Relaxed surfaces of AlMn2Ru2 (I4/mmm)

Miller indices refer to the conventional cell with roughly a = 2.9 Å, c = 15.7 Å. A slab's termination, or an adsorbate's site, needn't be the most stable one. Unless it was free, the lattice is the bulk crystal's, which may come from another functional.

A (001) slab (8 Al, 16 Mn and 16 Ru atoms), relaxed in r2SCAN:
40
Lattice="5.9515 0 0 -2.9715 6.0237 0 0 0 27.9017" pbc="T T F"
Mn -0.003 0.027 7.24
Mn 2.972 0.027 7.24
Mn -0.003 2.986 7.241
Mn 2.973 2.986 7.241
Ru 1.487 1.504 8.713
Ru 4.462 1.504 8.713
Ru -1.493 4.52 8.65
Ru 1.483 4.52 8.65
Al 0 3.06 10.18
Al 2.976 3.06 10.18
Al 0.007 5.976 10.19
Al 2.983 5.976 10.19
Ru 1.471 1.517 11.632
Ru 4.447 1.517 11.632
Ru -1.463 4.503 11.755
Ru 1.512 4.503 11.755
Mn -0.023 0.053 13.093
Mn 2.953 0.053 13.093
Mn 0.041 2.954 13.167
Mn 3.016 2.954 13.167
Mn -1.558 4.561 14.735
Mn 1.418 4.561 14.735
Mn 1.477 1.439 14.809
Mn 4.453 1.439 14.809
Ru -0.054 3.013 16.146
Ru 2.922 3.013 16.146
Ru -0.013 5.998 16.27
Ru 2.963 5.998 16.27
Al 1.451 1.54 17.712
Al 4.427 1.54 17.712
Al -1.518 4.456 17.722
Al 1.458 4.456 17.722
Ru -0.028 6.012 19.189
Ru 2.947 6.012 19.189
Ru -0.025 2.995 19.252
Ru 2.951 2.995 19.252
Mn 1.457 1.465 20.662
Mn 4.433 1.465 20.662
Mn -1.515 4.53 20.66
Mn 1.461 4.53 20.66

A (105) slab (12 Al, 24 Mn and 24 Ru atoms), relaxed in r2SCAN:
60
Lattice="5.9515 0 0 1.528 10.6563 0 0 0 25.1755" pbc="T T F"
Mn 2.958 4.101 7.205
Mn 5.934 4.101 7.205
Mn 1.617 6.43 7.222
Mn 4.592 6.43 7.222
Al 1.547 10.606 7.248
Al 4.522 10.606 7.248
Ru 1.5 2.038 7.387
Ru 4.475 2.038 7.387
Ru 3.058 8.52 7.409
Ru 6.034 8.52 7.409
Ru 1.483 4.322 9.293
Ru 4.459 4.322 9.293
Ru 1.481 0.045 9.404
Ru 4.457 0.045 9.404
Al 2.975 2.178 9.433
Al 5.951 2.178 9.433
Mn 1.514 8.652 9.398
Mn 4.489 8.652 9.398
Mn 2.947 6.412 9.478
Mn 5.923 6.412 9.478
Al 2.984 4.219 11.438
Al 5.96 4.219 11.438
Ru 1.514 2.092 11.542
Ru 4.489 2.092 11.542
Mn 1.576 10.645 11.485
Mn 4.552 10.645 11.485
Ru 1.514 6.335 11.582
Ru 4.49 6.335 11.582
Mn 3.007 8.407 11.577
Mn 5.982 8.407 11.577
Mn 2.956 2.253 13.598
Mn 5.931 2.253 13.598
Ru 1.473 4.325 13.594
Ru 4.448 4.325 13.594
Ru 1.473 8.569 13.633
Ru 4.448 8.569 13.633
Mn 1.41 0.016 13.69
Mn 4.386 0.016 13.69
Al 2.978 6.441 13.737
Al 5.954 6.441 13.737
Mn 3.015 4.248 15.698
Mn 5.991 4.248 15.698
Al 2.987 8.483 15.742
Al 5.963 8.483 15.742
Mn 1.473 2.008 15.778
Mn 4.448 2.008 15.778
Ru 4.481 10.615 15.771
Ru 7.457 10.615 15.771
Ru 1.504 6.339 15.882
Ru 4.479 6.339 15.882
Ru 2.904 2.141 17.767
Ru 5.879 2.141 17.767
Ru 1.487 8.623 17.789
Ru 4.462 8.623 17.789
Al 1.44 0.054 17.927
Al 4.416 0.054 17.927
Mn 1.37 4.231 17.954
Mn 4.346 4.231 17.954
Mn 3.004 6.56 17.97
Mn 5.98 6.56 17.97
